Relaxed surfaces of TaMn2Sb3Co3 (Imm2)

Miller indices refer to the conventional cell with roughly a = 4.2 Å, b = 12.5 Å, c = 5.9 Å. A slab's termination, or an adsorbate's site, needn't be the most stable one. Unless it was free, the lattice is the bulk crystal's, which may come from another functional.

A (010) slab (6 Co, 4 Mn, 6 Sb and 2 Ta atoms, net moment 14 μB), relaxed in r2SCAN:
18
Lattice="4.1539 0 0 0 5.89 0 0 0 25.4385" pbc="T T F"
Sb 0 2.851 7.321
Co 2.077 4.336 7.684
Mn 0 5.805 7.699
Sb 2.077 0.065 9.645
Co 0 1.579 9.604
Ta 2.077 3.004 9.561
Co 2.077 4.396 11.618
Mn 0 0.026 11.681
Sb 0 2.97 11.732
Sb 2.077 0.025 13.707
Co 0 1.451 13.82
Mn 2.077 2.971 13.757
Sb 0 3.01 15.794
Co 2.077 4.524 15.835
Ta 0 0.059 15.877
Mn 2.077 2.86 17.74
Co 0 1.391 17.755
Sb 2.077 5.796 18.118

A (010) slab with O added as an adsorbate (12 Co, 8 Mn, 1 O, 12 Sb and 4 Ta atoms, net moment 26.6 μB), relaxed in r2SCAN with the first 18 atoms held:
37
Lattice="4.1539 5.89 0 -4.1539 5.89 0 0 0 25.4385" pbc="T T F"
Sb 0 2.851 6.071
Sb 0 8.741 6.071
Co -2.077 4.336 6.434
Co 2.077 4.336 6.434
Mn 0 5.805 6.449
Mn 0 11.695 6.449
Ta -2.077 3.004 8.311
Ta 2.077 3.004 8.311
Co 0 1.579 8.354
Sb -2.077 5.955 8.395
Sb 2.077 5.955 8.395
Co 0 7.469 8.354
Mn 0 0.026 10.431
Co -2.077 4.396 10.368
Co 2.077 4.396 10.368
Mn 0 5.916 10.431
Sb 0 2.97 10.482
Sb 0 8.86 10.482
Co 0 1.43 12.525
Sb -2.06 5.916 12.457
Sb 2.06 5.916 12.457
Mn -2.053 8.863 12.516
Mn 2.053 8.863 12.516
Co 0 7.366 12.605
Sb 0 2.979 14.461
Ta 0 0.026 14.588
Co -2.067 4.53 14.578
Co 2.067 4.53 14.578
Sb 0 8.906 14.644
Ta 0 5.951 14.665
Co 0 1.461 16.55
Co 0 7.357 16.572
Mn -1.729 3.193 16.825
Mn 1.729 3.193 16.825
Sb -2.1 5.909 16.8
Sb 2.1 5.909 16.8
O 0 2.994 17.661

A (010) slab with O added as an adsorbate (12 Co, 8 Mn, 1 O, 12 Sb and 4 Ta atoms, net moment 11.7 μB), relaxed in r2SCAN with the first 18 atoms held:
37
Lattice="4.1539 5.89 0 -4.1539 5.89 0 0 0 25.4385" pbc="T T F"
Sb 0 2.851 6.071
Sb 0 8.741 6.071
Co -2.077 4.336 6.434
Co 2.077 4.336 6.434
Mn 0 5.805 6.449
Mn 0 11.695 6.449
Ta -2.077 3.004 8.311
Ta 2.077 3.004 8.311
Co 0 1.579 8.354
Sb -2.077 5.955 8.395
Sb 2.077 5.955 8.395
Co 0 7.469 8.354
Mn 0 0.026 10.431
Co -2.077 4.396 10.368
Co 2.077 4.396 10.368
Mn 0 5.916 10.431
Sb 0 2.97 10.482
Sb 0 8.86 10.482
Sb -2.077 5.886 12.445
Sb 2.077 5.939 12.423
Mn -2.077 2.961 12.505
Mn 2.077 2.991 12.465
Co 0.031 1.461 12.628
Co -0.03 7.351 12.627
Co 2.077 4.494 14.542
Sb -0.095 3.089 14.561
Ta 0.104 5.919 14.641
Ta 4.05 5.919 14.642
Sb 0.095 8.978 14.562
Co -2.077 4.635 14.687
Mn -2.077 7.536 14.881
Mn 2.077 8.373 16.347
Co 0.206 1.346 16.571
Co -0.205 7.235 16.57
Sb 2.076 5.727 16.918
O -2.075 7.563 16.967
Sb -2.077 5.357 17.068

A (010) slab (12 Co, 8 Mn, 12 Sb and 4 Ta atoms, net moment 28 μB), relaxed in r2SCAN with the first 18 atoms held:
36
Lattice="4.1539 5.89 0 -4.1539 5.89 0 0 0 25.4385" pbc="T T F"
Sb 0 2.851 6.071
Sb 0 8.741 6.071
Co -2.077 4.336 6.434
Co 2.077 4.336 6.434
Mn 0 5.805 6.449
Mn 0 11.695 6.449
Ta -2.077 3.004 8.311
Ta 2.077 3.004 8.311
Co 0 1.579 8.354
Sb -2.077 5.955 8.395
Sb 2.077 5.955 8.395
Co 0 7.469 8.354
Mn 0 0.026 10.431
Co -2.077 4.396 10.368
Co 2.077 4.396 10.368
Mn 0 5.916 10.431
Sb 0 2.97 10.482
Sb 0 8.86 10.482
Mn -2.077 2.975 12.51
Mn 2.077 2.975 12.51
Sb -2.077 5.916 12.454
Sb 2.077 5.916 12.454
Co 0 1.453 12.57
Co 0 7.343 12.569
Ta 0 0.053 14.627
Sb 0 3.005 14.551
Co -2.077 4.521 14.577
Co 2.077 4.521 14.577
Ta 0 5.943 14.626
Sb 0 8.894 14.55
Co 0 1.378 16.514
Co 0 7.268 16.514
Mn -2.077 8.762 16.507
Mn 2.077 8.762 16.507
Sb -2.077 5.787 16.869
Sb 2.077 5.787 16.869
